Relaxed crystal structures

Co2Ge3O8 (Pmn21), relaxed in r2SCAN+U:
{"group": "Pmn2_1", "cell": {"a": 5.792, "b": 4.918, "c": 9.433}, "sites": [["Co", "2a", 0, 0.1716, 0], ["Co", "2a", 0, 0.1801, 0.3968], ["Ge", "2a", 0, 0.8197, 0.683], ["Ge", "4b", 0.2368, 0.6698, 0.1829], ["O", "2a", 0, 0.1527, 0.7895], ["O", "2a", 0, 0.4873, 0.5765], ["O", "2a", 0, 0.5464, 0.0669], ["O", "2a", 0, 0.8173, 0.2906], ["O", "4b", 0.2185, 0.0153, 0.5686], ["O", "4b", 0.2351, 0.6503, 0.7837]]}
